Relaxed structures from a DFT study of (benzene)(1,3-cyclohexadiene)ruthenium adsorbed on bare β-Mo2N(001)

They can include metastable forms and reference structures, such as a clean host or a free molecule. Learned potentials proposed many of the starting structures, and made any amorphous part.

A slab (C12H14Mo64N32Ru), relaxed in r2SCAN+rVV10 with the first 48 atoms held:
123
Lattice="12.0144 0 0 0 12.0144 0 0 0 27" pbc="T T F"
Mo 3.004 0 5
Mo 9.011 0 5
Mo 0 3.004 5
Mo 6.007 3.004 5
Mo 3.004 6.007 5
Mo 9.011 6.007 5
Mo 0 9.011 5
Mo 6.007 9.011 5
N 4.505 1.502 5.111
N 10.513 1.502 5.111
N 1.502 4.505 5.111
N 7.509 4.505 5.111
N 4.505 7.509 5.111
N 10.513 7.509 5.111
N 1.502 10.513 5.111
N 7.509 10.513 5.111
Mo 0 0 5.221
Mo 6.007 0 5.221
Mo 3.004 3.004 5.221
Mo 9.011 3.004 5.221
Mo 0 6.007 5.221
Mo 6.007 6.007 5.221
Mo 3.004 9.011 5.221
Mo 9.011 9.011 5.221
Mo 1.502 1.502 6.975
Mo 7.509 1.502 6.975
Mo 4.505 4.505 6.975
Mo 10.513 4.505 6.975
Mo 1.502 7.509 6.975
Mo 7.509 7.509 6.975
Mo 4.505 10.513 6.975
Mo 10.513 10.513 6.975
N 3.004 0 7.085
N 9.011 0 7.085
N 0 3.004 7.085
N 6.007 3.004 7.085
N 3.004 6.007 7.085
N 9.011 6.007 7.085
N 0 9.011 7.085
N 6.007 9.011 7.085
Mo 4.505 1.502 7.196
Mo 10.513 1.502 7.196
Mo 1.502 4.505 7.196
Mo 7.509 4.505 7.196
Mo 4.505 7.509 7.196
Mo 10.513 7.509 7.196
Mo 1.502 10.513 7.196
Mo 7.509 10.513 7.196
N 1.509 7.507 9.048
N 10.519 10.53 9.032
N 1.496 1.501 9.079
N 7.502 1.507 9.062
N 4.507 4.503 9.072
N 10.517 4.514 9.076
N 7.528 7.512 9.071
Mo 3.005 9.006 9.15
N 4.49 10.513 9.081
Mo 12.006 12.005 9.149
Mo 5.975 0.004 9.176
Mo 2.996 2.97 9.187
Mo 9.011 3.019 9.177
Mo 0.015 6.025 9.187
Mo 6.024 5.997 9.173
Mo 9.05 9.033 9.162
Mo 11.964 8.971 9.245
Mo 3.026 0.033 9.289
Mo 9.008 0.002 9.289
Mo 6.048 3.044 9.286
Mo 12.002 3.006 9.303
Mo 3.013 6.018 9.297
Mo 8.979 5.973 9.295
Mo 6.01 8.994 9.284
Mo 7.492 10.505 10.947
Mo 4.499 1.467 11.034
Mo 7.554 1.487 11.037
Mo 10.529 1.493 10.974
Mo 1.497 4.524 10.973
Mo 4.487 4.533 11.049
Mo 7.511 4.497 10.968
Mo 4.536 7.508 10.971
Mo 10.562 7.539 10.996
Mo 1.571 1.534 11.12
Mo 10.5 4.444 11.06
Mo 7.42 7.469 11.052
Mo 1.427 7.601 11.078
Mo 4.516 10.574 11.102
N 11.939 0.027 11.227
N 3.112 8.946 11.248
Mo 10.514 10.33 11.156
Mo 1.488 10.527 11.189
N 6.07 0.012 11.312
N 3.007 3.056 11.337
N 12.004 5.976 11.33
N 8.884 8.953 11.273
N 8.995 2.998 11.388
N 6.001 5.947 11.395
C 11.249 8.967 12.798
C 0.708 9.069 12.813
Ru 2.956 0.035 12.86
H 10.831 7.924 12.985
H 5.361 1.798 13.052
H 1.248 8.108 13.097
C 10.428 9.998 13.406
C 1.319 10.225 13.518
C 4.609 1.198 13.602
H 5.698 11.365 13.631
H 3.111 2.793 13.743
H 9.408 9.729 13.656
H 2.282 9.991 13.984
C 3.413 1.811 14.084
C 4.842 11.877 14.062
C 11.079 10.959 14.244
C 0.411 11.028 14.328
C 2.619 1.008 14.911
H 10.465 11.601 14.867
H 1.631 1.401 15.129
H 0.838 11.686 15.058
C 4.548 11.52 15.497
H 4.564 10.433 15.61
C 3.201 0.082 15.95
H 5.359 11.901 16.133
H 2.494 11.291 16.163
H 3.31 0.634 16.892

A slab (C12H14Mo64N32Ru), relaxed in r2SCAN+rVV10 with the first 48 atoms held:
123
Lattice="12.0144 0 0 0 12.0144 0 0 0 27" pbc="T T F"
Mo 3.004 0 5
Mo 9.011 0 5
Mo 0 3.004 5
Mo 6.007 3.004 5
Mo 3.004 6.007 5
Mo 9.011 6.007 5
Mo 0 9.011 5
Mo 6.007 9.011 5
N 4.505 1.502 5.111
N 10.513 1.502 5.111
N 1.502 4.505 5.111
N 7.509 4.505 5.111
N 4.505 7.509 5.111
N 10.513 7.509 5.111
N 1.502 10.513 5.111
N 7.509 10.513 5.111
Mo 0 0 5.221
Mo 6.007 0 5.221
Mo 3.004 3.004 5.221
Mo 9.011 3.004 5.221
Mo 0 6.007 5.221
Mo 6.007 6.007 5.221
Mo 3.004 9.011 5.221
Mo 9.011 9.011 5.221
Mo 1.502 1.502 6.975
Mo 7.509 1.502 6.975
Mo 4.505 4.505 6.975
Mo 10.513 4.505 6.975
Mo 1.502 7.509 6.975
Mo 7.509 7.509 6.975
Mo 4.505 10.513 6.975
Mo 10.513 10.513 6.975
N 3.004 0 7.085
N 9.011 0 7.085
N 0 3.004 7.085
N 6.007 3.004 7.085
N 3.004 6.007 7.085
N 9.011 6.007 7.085
N 0 9.011 7.085
N 6.007 9.011 7.085
Mo 4.505 1.502 7.196
Mo 10.513 1.502 7.196
Mo 1.502 4.505 7.196
Mo 7.509 4.505 7.196
Mo 4.505 7.509 7.196
Mo 10.513 7.509 7.196
Mo 1.502 10.513 7.196
Mo 7.509 10.513 7.196
N 7.505 1.513 9.04
N 1.484 1.48 9.113
Mo 8.993 3.017 9.116
N 4.503 4.511 9.091
N 10.51 4.494 9.065
N 1.499 7.495 9.072
N 7.516 7.521 9.074
Mo 3.021 8.989 9.144
Mo 9.025 9.026 9.136
N 4.509 10.522 9.06
N 10.525 10.504 9.055
Mo 6.023 0.027 9.186
Mo 2.987 2.991 9.203
Mo 0.003 5.983 9.185
Mo 6.007 6.035 9.192
Mo 3.01 0.013 9.309
Mo 0.029 3.027 9.306
Mo 5.988 3.003 9.301
Mo 3.002 6 9.311
Mo 9.014 6.016 9.296
Mo 5.982 8.985 9.284
Mo 12.007 8.999 9.303
Mo 9.004 11.997 9.258
Mo 11.984 11.971 9.266
Mo 4.515 1.525 10.963
Mo 1.502 4.489 10.974
Mo 7.503 4.542 10.961
Mo 4.51 7.516 10.969
Mo 10.514 7.493 10.959
Mo 1.524 10.527 10.986
Mo 4.518 10.463 11.037
Mo 7.58 10.548 10.992
Mo 7.543 1.408 11.064
Mo 1.526 1.546 11.121
Mo 10.408 1.515 11.08
Mo 4.522 4.482 11.074
Mo 10.574 4.596 11.054
Mo 7.449 7.433 11.067
Mo 1.495 7.539 11.051
N 8.975 3.136 11.213
N 9.014 8.909 11.228
Mo 10.427 10.613 11.2
N 3.019 8.996 11.338
N 5.965 12 11.33
N 12.002 0.09 11.425
N 3.022 3.026 11.414
N 0.059 6.034 11.395
N 5.95 5.994 11.405
C 8.973 0.768 12.78
C 8.957 11.312 12.784
H 7.94 10.827 12.975
H 3.784 11.621 13.027
H 8.003 1.282 13.085
C 10.151 1.463 13.299
Ru 0.878 11.519 13.302
C 10.018 10.594 13.474
H 9.985 2.491 13.604
H 2.782 9.392 13.82
H 9.81 9.57 13.765
C 2.977 11.568 13.761
H 2.649 1.68 13.855
C 11.06 0.714 14.176
C 2.461 10.339 14.235
C 2.356 0.731 14.302
C 10.89 11.35 14.345
H 11.531 1.279 14.971
C 1.414 10.48 15.175
H 11.138 10.886 15.286
H 0.86 9.574 15.408
C 2.118 0.792 15.796
H 1.483 1.649 16.035
H 3.076 0.98 16.297
C 1.488 11.498 16.291
H 0.482 11.68 16.681
H 2.059 11.08 17.129

A slab (C12H14Mo64N32Ru), relaxed in r2SCAN+rVV10 with the first 48 atoms held:
123
Lattice="12.0144 0 0 0 12.0144 0 0 0 27" pbc="T T F"
Mo 3.004 0 5
Mo 9.011 0 5
Mo 0 3.004 5
Mo 6.007 3.004 5
Mo 3.004 6.007 5
Mo 9.011 6.007 5
Mo 0 9.011 5
Mo 6.007 9.011 5
N 4.505 1.502 5.111
N 10.513 1.502 5.111
N 1.502 4.505 5.111
N 7.509 4.505 5.111
N 4.505 7.509 5.111
N 10.513 7.509 5.111
N 1.502 10.513 5.111
N 7.509 10.513 5.111
Mo 0 0 5.221
Mo 6.007 0 5.221
Mo 3.004 3.004 5.221
Mo 9.011 3.004 5.221
Mo 0 6.007 5.221
Mo 6.007 6.007 5.221
Mo 3.004 9.011 5.221
Mo 9.011 9.011 5.221
Mo 1.502 1.502 6.975
Mo 7.509 1.502 6.975
Mo 4.505 4.505 6.975
Mo 10.513 4.505 6.975
Mo 1.502 7.509 6.975
Mo 7.509 7.509 6.975
Mo 4.505 10.513 6.975
Mo 10.513 10.513 6.975
N 3.004 0 7.085
N 9.011 0 7.085
N 0 3.004 7.085
N 6.007 3.004 7.085
N 3.004 6.007 7.085
N 9.011 6.007 7.085
N 0 9.011 7.085
N 6.007 9.011 7.085
Mo 4.505 1.502 7.196
Mo 10.513 1.502 7.196
Mo 1.502 4.505 7.196
Mo 7.509 4.505 7.196
Mo 4.505 7.509 7.196
Mo 10.513 7.509 7.196
Mo 1.502 10.513 7.196
Mo 7.509 10.513 7.196
Mo 9.014 3.028 9.043
N 1.502 1.502 9.085
N 7.515 1.512 9.058
N 4.514 4.515 9.06
N 10.513 4.5 9.065
Mo 6.028 6.026 9.071
N 1.495 7.498 9.08
N 7.51 7.513 9.056
N 4.507 10.515 9.085
N 10.504 10.508 9.074
Mo 6.02 0.022 9.201
Mo 3.019 3.013 9.197
Mo 11.994 5.989 9.186
Mo 2.988 9.017 9.182
Mo 8.992 8.997 9.156
Mo 0.008 11.996 9.182
Mo 3.006 0.001 9.303
Mo 5.938 2.934 9.257
Mo 0.002 3.008 9.309
Mo 3.004 5.986 9.31
Mo 9.032 6.034 9.274
Mo 0.019 9.028 9.257
Mo 6 9.007 9.306
Mo 8.987 12.012 9.306
Mo 10.521 1.475 10.946
Mo 4.47 1.464 10.964
Mo 1.516 4.505 10.986
Mo 4.48 7.517 10.956
Mo 1.5 10.508 10.988
Mo 7.515 10.522 10.982
Mo 1.482 1.514 11.068
Mo 7.408 1.545 11.08
N 9.112 2.942 11.084
Mo 4.57 4.398 11.079
Mo 10.445 4.617 11.086
N 5.942 6.096 11.129
Mo 7.579 7.438 11.092
Mo 10.509 7.493 11.086
Mo 1.536 7.561 11.063
Mo 4.514 10.487 11.068
Mo 10.566 10.558 11.058
Mo 7.402 4.386 11.247
N 0.07 5.997 11.304
H 11.997 9.003 11.312
N 9.004 9.062 11.259
N 0.044 0.008 11.387
N 2.998 2.977 11.38
N 3.011 9.046 11.389
N 5.976 11.998 11.382
C 7.2 3.115 13.02
C 6.115 4.093 13.048
H 5.078 3.694 13.138
H 6.95 2.031 13.158
C 10.317 7.269 13.205
H 8.738 8.808 13.426
H 11.541 5.525 13.524
Ru 8.673 5.891 13.452
H 9.306 2.935 13.583
C 8.428 3.557 13.713
C 6.392 5.298 13.849
H 5.65 6.088 13.82
C 9.246 7.969 13.878
C 10.803 6.173 13.989
C 8.334 4.324 14.905
C 7.239 5.22 14.978
C 8.81 7.451 15.107
C 10.986 6.302 15.487
H 7.875 7.86 15.486
H 9.064 4.24 15.699
H 11.875 6.916 15.678
H 7.084 5.842 15.846
H 11.206 5.321 15.916
C 9.753 6.921 16.147
H 9.238 6.198 16.788
H 10.03 7.75 16.811

The free adsorbate (C12H14Ru), relaxed in r2SCAN+rVV10:
27
C12H14Ru
Ru 0.699 -0.624 -0.712
C -2.592 -0.764 -1.268
C -2.732 -0.233 0.031
C -1.848 -0.6 1.017
C -0.774 -1.49 0.752
C -0.724 -2.148 -0.528
C -1.631 -1.714 -1.541
H -3.276 -0.458 -2.051
H -3.539 0.455 0.249
H -1.971 -0.216 2.024
H -0.225 -1.905 1.589
H -0.162 -3.073 -0.663
H -1.595 -2.183 -2.517
C 1.735 0.938 1.575
C 0.612 1.812 0.988
C 0.316 1.392 -0.439
C 1.417 1.224 -1.359
C 2.491 0.461 -0.825
C 2.264 -0.01 0.518
H 2.551 1.555 1.973
H 1.359 0.35 2.417
H -0.299 1.716 1.583
H 0.885 2.875 1.011
H -0.616 1.77 -0.856
H 1.386 1.512 -2.404
H 3.315 0.128 -1.446
H 2.956 -0.769 0.88

A slab (C12H14Mo64N32Ru), relaxed in rev-vdW-DF2 with the first 48 atoms held:
123
Lattice="12.0456 0 0 0 12.0456 0 0 0 27.0702" pbc="T T F"
Mo 3.012 0 5.013
Mo 9.034 0 5.013
Mo 0 3.012 5.013
Mo 6.023 3.012 5.013
Mo 3.012 6.023 5.013
Mo 9.034 6.023 5.013
Mo 0 9.034 5.013
Mo 6.023 9.034 5.013
N 4.517 1.506 5.124
N 10.54 1.506 5.124
N 1.506 4.517 5.124
N 7.529 4.517 5.124
N 4.517 7.529 5.124
N 10.54 7.529 5.124
N 1.506 10.54 5.124
N 7.529 10.54 5.124
Mo 0 0 5.235
Mo 6.023 0 5.235
Mo 3.012 3.012 5.235
Mo 9.034 3.012 5.235
Mo 0 6.023 5.235
Mo 6.023 6.023 5.235
Mo 3.012 9.034 5.235
Mo 9.034 9.034 5.235
Mo 1.506 1.506 6.993
Mo 7.529 1.506 6.993
Mo 4.517 4.517 6.993
Mo 10.54 4.517 6.993
Mo 1.506 7.529 6.993
Mo 7.529 7.529 6.993
Mo 4.517 10.54 6.993
Mo 10.54 10.54 6.993
N 3.012 0 7.103
N 9.034 0 7.103
N 0 3.012 7.103
N 6.023 3.012 7.103
N 3.012 6.023 7.103
N 9.034 6.023 7.103
N 0 9.034 7.103
N 6.023 9.034 7.103
Mo 4.517 1.506 7.215
Mo 10.54 1.506 7.215
Mo 1.506 4.517 7.215
Mo 7.529 4.517 7.215
Mo 4.517 7.529 7.215
Mo 10.54 7.529 7.215
Mo 1.506 10.54 7.215
Mo 7.529 10.54 7.215
N 1.499 1.503 9.104
N 7.523 1.51 9.09
N 4.521 4.517 9.096
N 10.543 4.524 9.101
N 1.511 7.526 9.074
N 7.54 7.527 9.093
N 4.503 10.539 9.106
N 10.543 10.553 9.055
Mo 5.993 0.005 9.203
Mo 3.006 2.987 9.204
Mo 9.035 3.022 9.2
Mo 0.011 6.039 9.211
Mo 6.038 6.019 9.2
Mo 3.01 9.031 9.179
Mo 9.059 9.047 9.16
Mo 12.032 12.032 9.218
Mo 3.03 0.028 9.301
Mo 9.039 0.004 9.313
Mo 6.057 3.046 9.304
Mo 12.035 3.013 9.325
Mo 3.017 6.03 9.317
Mo 9.011 5.998 9.311
Mo 6.028 9.026 9.308
Mo 12.002 8.999 9.262
Mo 10.546 1.515 11.023
Mo 1.502 4.527 11.014
Mo 7.529 4.51 11.006
Mo 4.547 7.526 11.013
Mo 10.586 7.575 11.03
Mo 7.512 10.533 10.987
Mo 1.552 1.512 11.147
Mo 4.5 1.474 11.066
Mo 7.568 1.501 11.073
Mo 4.507 4.545 11.081
Mo 10.528 4.477 11.092
Mo 7.451 7.491 11.086
Mo 1.44 7.607 11.11
Mo 4.528 10.607 11.133
Mo 10.594 10.415 11.179
Mo 1.512 10.533 11.232
N 6.079 0.017 11.34
N 11.981 0.045 11.313
N 3.01 3.054 11.346
N 3.117 8.976 11.281
N 8.938 9.009 11.258
N 9.019 3.016 11.406
N 6.022 5.974 11.415
N 12.037 5.999 11.351
C 11.287 8.996 12.813
C 0.72 9.068 12.836
Ru 2.933 0.025 12.914
H 10.84 7.952 13.007
H 5.332 1.856 13.073
H 1.24 8.084 13.121
C 10.488 10.04 13.439
C 4.583 1.238 13.63
C 1.359 10.195 13.578
H 5.715 11.45 13.648
H 9.447 9.799 13.663
H 3.04 2.809 13.761
H 2.322 9.92 14.036
C 3.368 1.828 14.108
C 4.851 11.953 14.093
C 11.155 10.955 14.32
C 0.464 10.983 14.423
C 2.604 1.007 14.96
H 10.547 11.587 14.972
H 1.597 1.37 15.183
H 0.904 11.581 15.208
C 4.559 11.561 15.522
H 4.519 10.462 15.592
C 3.249 0.147 16.025
H 5.41 11.87 16.16
H 2.547 11.411 16.355
H 3.435 0.772 16.918

A slab (C12H14Mo64N32Ru), relaxed in vdW-DF2 with the first 48 atoms held:
123
Lattice="12.3616 0 0 0 12.3616 0 0 0 27.7803" pbc="T T F"
Mo 3.091 0 5.144
Mo 9.271 0 5.144
Mo 0 3.091 5.144
Mo 6.181 3.091 5.144
Mo 3.091 6.181 5.144
Mo 9.271 6.181 5.144
Mo 0 9.271 5.144
Mo 6.181 9.271 5.144
N 4.635 1.545 5.259
N 10.817 1.545 5.259
N 1.545 4.635 5.259
N 7.726 4.635 5.259
N 4.635 7.726 5.259
N 10.817 7.726 5.259
N 1.545 10.817 5.259
N 7.726 10.817 5.259
Mo 0 0 5.372
Mo 6.181 0 5.372
Mo 3.091 3.091 5.372
Mo 9.271 3.091 5.372
Mo 0 6.181 5.372
Mo 6.181 6.181 5.372
Mo 3.091 9.271 5.372
Mo 9.271 9.271 5.372
Mo 1.545 1.545 7.177
Mo 7.726 1.545 7.177
Mo 4.635 4.635 7.177
Mo 10.817 4.635 7.177
Mo 1.545 7.726 7.177
Mo 7.726 7.726 7.177
Mo 4.635 10.817 7.177
Mo 10.817 10.817 7.177
N 3.091 0 7.29
N 9.271 0 7.29
N 0 3.091 7.29
N 6.181 3.091 7.29
N 3.091 6.181 7.29
N 9.271 6.181 7.29
N 0 9.271 7.29
N 6.181 9.271 7.29
Mo 4.635 1.545 7.404
Mo 10.817 1.545 7.404
Mo 1.545 4.635 7.404
Mo 7.726 4.635 7.404
Mo 4.635 7.726 7.404
Mo 10.817 7.726 7.404
Mo 1.545 10.817 7.404
Mo 7.726 10.817 7.404
N 7.731 1.548 9.33
N 10.817 10.821 9.34
Mo 12.357 0.014 9.423
N 1.545 1.546 9.358
Mo 3.074 3.086 9.445
N 4.641 4.636 9.352
N 10.807 4.636 9.358
Mo 12.354 6.186 9.446
N 1.548 7.731 9.359
N 7.737 7.727 9.356
N 4.65 10.818 9.373
Mo 6.192 12.357 9.363
Mo 9.268 3.08 9.463
Mo 6.182 6.181 9.453
Mo 3.103 9.281 9.463
Mo 9.277 9.276 9.46
Mo 9.275 0.004 9.601
Mo 6.234 3.136 9.59
Mo 12.355 3.106 9.607
Mo 3.086 6.174 9.607
Mo 9.274 6.187 9.616
Mo 12.326 9.242 9.605
Mo 6.194 9.268 9.61
Mo 3.089 12.349 9.594
Mo 4.689 1.537 11.346
Mo 10.861 1.541 11.315
Mo 1.545 4.636 11.313
Mo 7.72 4.658 11.316
Mo 4.639 7.716 11.317
Mo 10.82 7.718 11.319
Mo 7.677 10.837 11.303
Mo 7.801 1.612 11.391
Mo 4.655 4.622 11.398
Mo 10.849 4.638 11.402
Mo 1.511 7.706 11.405
Mo 7.698 7.736 11.402
Mo 1.479 10.82 11.359
Mo 10.756 10.766 11.395
N 6.232 0.019 11.505
Mo 1.658 1.508 11.46
Mo 4.438 10.762 11.487
N 3.081 3.161 11.647
N 12.313 12.35 11.596
N 9.301 3.144 11.69
N 6.179 6.178 11.701
N 12.349 6.181 11.707
N 3.038 9.169 11.688
N 9.25 9.233 11.689
Ru 3.207 0.049 13.007
C 10.476 0.725 14.54
C 8.046 0.787 14.511
H 7.123 1.355 14.529
C 9.279 1.456 14.525
H 1.247 2.12 14.464
H 9.307 2.538 14.528
H 7.06 11.222 14.546
C 8.011 11.742 14.525
H 11.425 1.245 14.57
H 9.18 9.929 14.58
C 9.208 11.012 14.556
H 11.366 11.116 14.604
C 10.441 11.681 14.557
H 5.154 0.164 14.958
C 4.184 0.646 14.984
C 4.154 2.089 15.228
H 5.093 2.632 15.182
C 3.016 12.22 15.198
H 3.143 11.164 15.425
C 1.674 2.031 15.481
C 3.004 2.748 15.503
H 0.885 12.356 15.595
H 3.011 3.82 15.667
C 1.806 0.528 15.847
H 0.955 2.518 16.148
H 1.925 0.444 16.939
